Relaxed point defects in WFe7Sr12O28 (P4mm)

Each is one defect in a periodic cell, named by the atoms that it adds and removes. Nearby atoms may have rearranged, and its site needn't be the most stable one. Unless it was free, the lattice is the bulk crystal's, which may come from another functional.

One O vacancy (Fe28O111Sr48W4, net moment 122 μB), relaxed in r2SCAN+U:
191
Lattice="10.959 0 0 10.959 10.959 0 21.918 0 20.4144" pbc="T T T"
O 2.74 2.74 0
O 8.219 2.745 0.003
O 8.219 8.214 0.003
O 13.699 8.219 0
O 5.481 0 0.118
O 10.958 0 0.118
O 10.952 5.48 0.121
O 16.446 5.48 0.121
W 5.483 0 1.977
W 10.955 0 1.977
O 4.142 1.339 2.03
O 6.818 1.34 2.03
O 9.62 1.34 2.03
O 12.296 1.339 2.03
Fe 8.219 2.741 2.01
Fe 13.699 2.742 2.006
O 6.817 4.14 2.038
O 9.622 4.14 2.038
O 12.297 4.141 2.029
O 15.101 4.141 2.029
W 10.958 5.48 1.981
W 16.439 5.48 1.981
O 9.622 6.819 2.038
O 12.297 6.818 2.029
O 15.101 6.818 2.029
O 17.776 6.819 2.038
Fe 13.699 8.217 2.006
Fe 19.178 8.218 2.01
O 12.296 9.62 2.03
O 15.101 9.62 2.03
O 17.777 9.619 2.03
O 20.579 9.619 2.03
Sr 8.219 0 3.889
Sr 13.699 0 3.857
Sr 10.965 2.735 3.899
Sr 16.432 2.735 3.899
Sr 13.699 5.48 3.887
Sr 19.178 5.48 3.888
Sr 16.432 8.224 3.899
Sr 21.924 8.224 3.899
O 5.483 0 3.98
O 10.955 0 3.98
O 8.219 2.736 4.022
O 13.699 2.746 4.016
O 10.964 5.48 3.985
O 16.434 5.48 3.985
O 13.699 8.213 4.016
O 19.178 8.223 4.022
O 13.699 0 6.227
O 8.219 0 6.281
O 11.002 2.694 6.322
O 16.395 2.694 6.322
O 13.699 5.48 6.28
O 19.178 5.48 6.267
O 16.395 8.265 6.322
O 21.961 8.265 6.322
Sr 13.699 2.749 6.544
Sr 19.178 2.737 6.544
Sr 19.178 8.222 6.544
Sr 24.658 8.21 6.544
Sr 10.95 0 6.577
Sr 16.447 0 6.577
Sr 16.437 5.48 6.573
Sr 21.92 5.48 6.573
Fe 13.699 0 8.153
Fe 19.178 0 8.262
O 17.811 1.361 8.292
O 20.546 1.361 8.292
Fe 16.437 2.738 8.285
Fe 21.919 2.738 8.285
O 15.063 4.114 8.29
O 17.827 4.131 8.271
O 20.53 4.131 8.271
O 23.294 4.114 8.29
Fe 19.178 5.48 8.256
Fe 24.658 5.48 8.26
O 17.827 6.828 8.271
O 20.53 6.828 8.271
O 23.294 6.845 8.29
O 26.022 6.845 8.29
Fe 21.919 8.221 8.285
Fe 27.396 8.221 8.285
O 20.546 9.598 8.292
O 28.77 9.598 8.292
O 12.386 1.31 8.415
O 15.012 1.31 8.415
O 23.345 9.649 8.415
O 25.971 9.649 8.415
Sr 16.546 0 10.227
O 19.178 0 10.238
Sr 21.81 0 10.227
O 16.468 2.77 10.223
Sr 19.178 2.764 10.226
O 21.889 2.77 10.223
Sr 24.658 2.846 10.223
Sr 16.463 5.48 10.227
O 19.178 5.48 10.231
Sr 21.893 5.48 10.227
O 24.658 5.48 10.235
Sr 24.658 8.113 10.223
Sr 19.178 8.195 10.226
O 21.889 8.189 10.223
O 27.427 8.189 10.223
O 15.011 1.314 12.006
O 23.346 1.314 12.006
O 23.346 9.645 12.006
O 25.97 9.645 12.006
O 17.811 1.369 12.139
O 20.546 1.369 12.139
O 23.295 4.107 12.138
O 26.021 4.107 12.138
O 23.295 6.852 12.138
O 26.021 6.852 12.138
O 28.77 9.59 12.139
O 31.505 9.59 12.139
Fe 19.178 0 12.181
Fe 16.435 2.737 12.158
Fe 21.921 2.737 12.158
O 17.827 4.123 12.159
O 20.53 4.123 12.159
Fe 19.178 5.48 12.185
Fe 24.658 5.48 12.179
O 20.53 6.836 12.159
O 28.786 6.836 12.159
Fe 21.921 8.222 12.158
Fe 27.394 8.222 12.158
Fe 13.699 0 12.283
Sr 16.44 0 13.876
Sr 21.917 0 13.876
Sr 19.178 2.738 13.898
Sr 24.658 2.745 13.899
Sr 21.921 5.48 13.875
Sr 27.395 5.48 13.875
Sr 24.658 8.214 13.899
Sr 30.137 8.221 13.898
O 19.178 0 14.111
O 21.965 2.695 14.081
O 27.35 2.695 14.081
O 24.658 5.48 14.112
O 30.137 5.48 14.129
O 27.35 8.264 14.081
O 32.924 8.264 14.081
O 24.658 0 14.192
O 21.906 0 16.315
O 27.41 0 16.315
O 27.394 5.48 16.31
O 32.881 5.48 16.31
O 24.658 2.748 16.431
O 30.137 2.737 16.423
O 30.137 8.222 16.423
O 35.617 8.211 16.431
Sr 19.178 0 16.585
Sr 24.658 0 16.614
Sr 21.923 2.735 16.582
Sr 27.393 2.735 16.582
Sr 24.658 5.48 16.586
Sr 30.137 5.48 16.585
Sr 27.393 8.224 16.582
Sr 32.882 8.224 16.582
Fe 21.915 0 18.249
Fe 27.401 0 18.249
Fe 27.398 5.48 18.244
Fe 32.877 5.48 18.244
O 23.26 1.346 18.436
O 26.056 1.346 18.436
O 28.743 1.346 18.437
O 31.532 1.346 18.437
Fe 24.658 2.743 18.37
Fe 30.137 2.74 18.365
O 26.055 4.136 18.437
O 28.741 4.134 18.431
O 31.534 4.134 18.431
O 34.22 4.136 18.437
O 28.741 6.825 18.431
O 31.534 6.825 18.431
O 34.22 6.823 18.437
O 37.014 6.823 18.437
Fe 30.137 8.219 18.365
Fe 35.617 8.216 18.37
O 31.532 9.613 18.437
O 34.219 9.613 18.436
O 37.015 9.613 18.436
O 39.702 9.613 18.437
Sr 24.658 0 20.215
Sr 30.137 0 20.212
Sr 27.4 2.742 20.214
Sr 32.875 2.742 20.214
Sr 30.137 5.48 20.21
Sr 35.617 5.48 20.215
Sr 32.875 8.217 20.214
Sr 38.359 8.217 20.214
